Relaxed crystal structures

Ca2SnO4 (Pbam), relaxed in r2SCAN+rVV10:
{"group": "Pbam", "cell": {"a": 5.729, "b": 9.665, "c": 3.259}, "sites": [["Sn", "2a", 0, 0, 0], ["Ca", "4h", 0.0703, 0.3184, 0.5], ["O", "4h", 0.228, 0.0487, 0.5], ["O", "4g", 0.3638, 0.3065, 0]]}

Mg2SnS4 (Cmmm), relaxed in r2SCAN+rVV10:
{"group": "Cmmm", "cell": {"a": 7.369, "b": 10.45, "c": 3.66}, "sites": [["Sn", "2a", 0, 0, 0], ["Mg", "4f", 0.25, 0.25, 0.5], ["S", "4h", 0.2434, 0, 0.5], ["S", "4i", 0, 0.2437, 0]]}

Be2SiS4 (P-42m), relaxed in r2SCAN+rVV10:
{"group": "P-42m", "cell": {"a": 4.926, "c": 15.087}, "sites": [["Be", "1a", 0, 0, 0], ["Be", "1d", 0.5, 0.5, 0], ["Be", "4m", 0, 0.5, 0.1595], ["Si", "2g", 0, 0, 0.3177], ["Si", "1c", 0, 0, 0.5], ["S", "4n", 0.2518, 0.2518, 0.0798], ["S", "4n", 0.2564, 0.2564, 0.7602], ["S", "4n", 0.2327, 0.2327, 0.4087]]}

Mg2SnS4 (P2/m), relaxed in r2SCAN+rVV10:
{"group": "P2/m", "cell": {"a": 6.366, "b": 3.686, "c": 18.888, "beta": 108.47}, "sites": [["Sn", "1a", 0, 0, 0], ["Sn", "2n", -0.0201, 0.5, 0.1657], ["Mg", "2m", 0.0047, 0, 0.3333], ["Mg", "2n", 0.5087, 0.5, 0.3334], ["Mg", "1f", 0, 0.5, 0.5], ["Mg", "1g", 0.5, 0, 0.5], ["S", "2n", 0.2339, 0.5, 0.0839], ["S", "2m", 0.7495, 0, 0.0834], ["S", "2m", 0.2479, 0, 0.2476], ["S", "2n", 0.7742, 0.5, 0.2557], ["S", "2n", 0.258, 0.5, 0.4174], ["S", "2m", 0.7507, 0, 0.4161]]}

Be2SiS4 (P21), relaxed in r2SCAN+rVV10:
{"group": "P2_1", "cell": {"a": 6.991, "b": 5.698, "c": 17.95, "beta": 92.23}, "sites": [["Be", "2a", 0.0059, 0.0028, 0.0564], ["Be", "2a", 0.5051, 0.0007, 0.054], ["Be", "2a", 0.2578, 0.5022, 0.1089], ["Be", "2a", 0.7636, 0.5021, 0.1096], ["Be", "2a", 0.2727, -0.0004, 0.2205], ["Be", "2a", 0.7743, 0, 0.2199], ["Si", "2a", 0.0291, 0.499, 0.2712], ["Si", "2a", 0.5196, -0.0006, 0.3895], ["Si", "2a", 0.2725, 0.4977, 0.4386], ["S", "2a", 0.0048, 0.3765, 0.0537], ["S", "2a", 0.5059, 0.3747, 0.0567], ["S", "2a", 0.2638, 0.8757, 0.1095], ["S", "2a", 0.7581, 0.8756, 0.1092], ["S", "2a", 0.2757, 0.3733, 0.2186], ["S", "2a", 0.7694, 0.3731, 0.2202], ["S", "2a", 0.0271, 0.8739, 0.2718], ["S", "2a", 0.5312, 0.8781, 0.2768], ["S", "2a", 0.0162, 0.3743, 0.3831], ["S", "2a", 0.5215, 0.3745, 0.3887], ["S", "2a", 0.2667, 0.8725, 0.4363], ["S", "2a", 0.7715, 0.8806, 0.4498]]}

SiS2 (Pmc21), relaxed in r2SCAN+rVV10:
{"group": "Pmc2_1", "cell": {"a": 3.354, "b": 6.701, "c": 5.747}, "sites": [["Si", "2a", 0, 0.1485, 0], ["S", "2a", 0, 0.1481, 0.3729], ["S", "2b", 0.5, 0.3247, 0.8876]]}

Mg2SnO4 (Cmmm), relaxed in r2SCAN+rVV10:
{"group": "Cmmm", "cell": {"a": 5.984, "b": 8.703, "c": 3.078}, "sites": [["Sn", "2a", 0, 0, 0], ["Mg", "4f", 0.25, 0.25, 0.5], ["O", "4h", 0.2292, 0, 0.5], ["O", "4i", 0, 0.2352, 0]]}

Ca2PbO4 (Pbam), relaxed in r2SCAN+rVV10:
{"group": "Pbam", "cell": {"a": 5.819, "b": 9.72, "c": 3.38}, "sites": [["Pb", "2a", 0, 0, 0], ["Ca", "4h", 0.0728, 0.3183, 0.5], ["O", "4h", 0.2404, 0.0483, 0.5], ["O", "4g", 0.3599, 0.2984, 0]]}
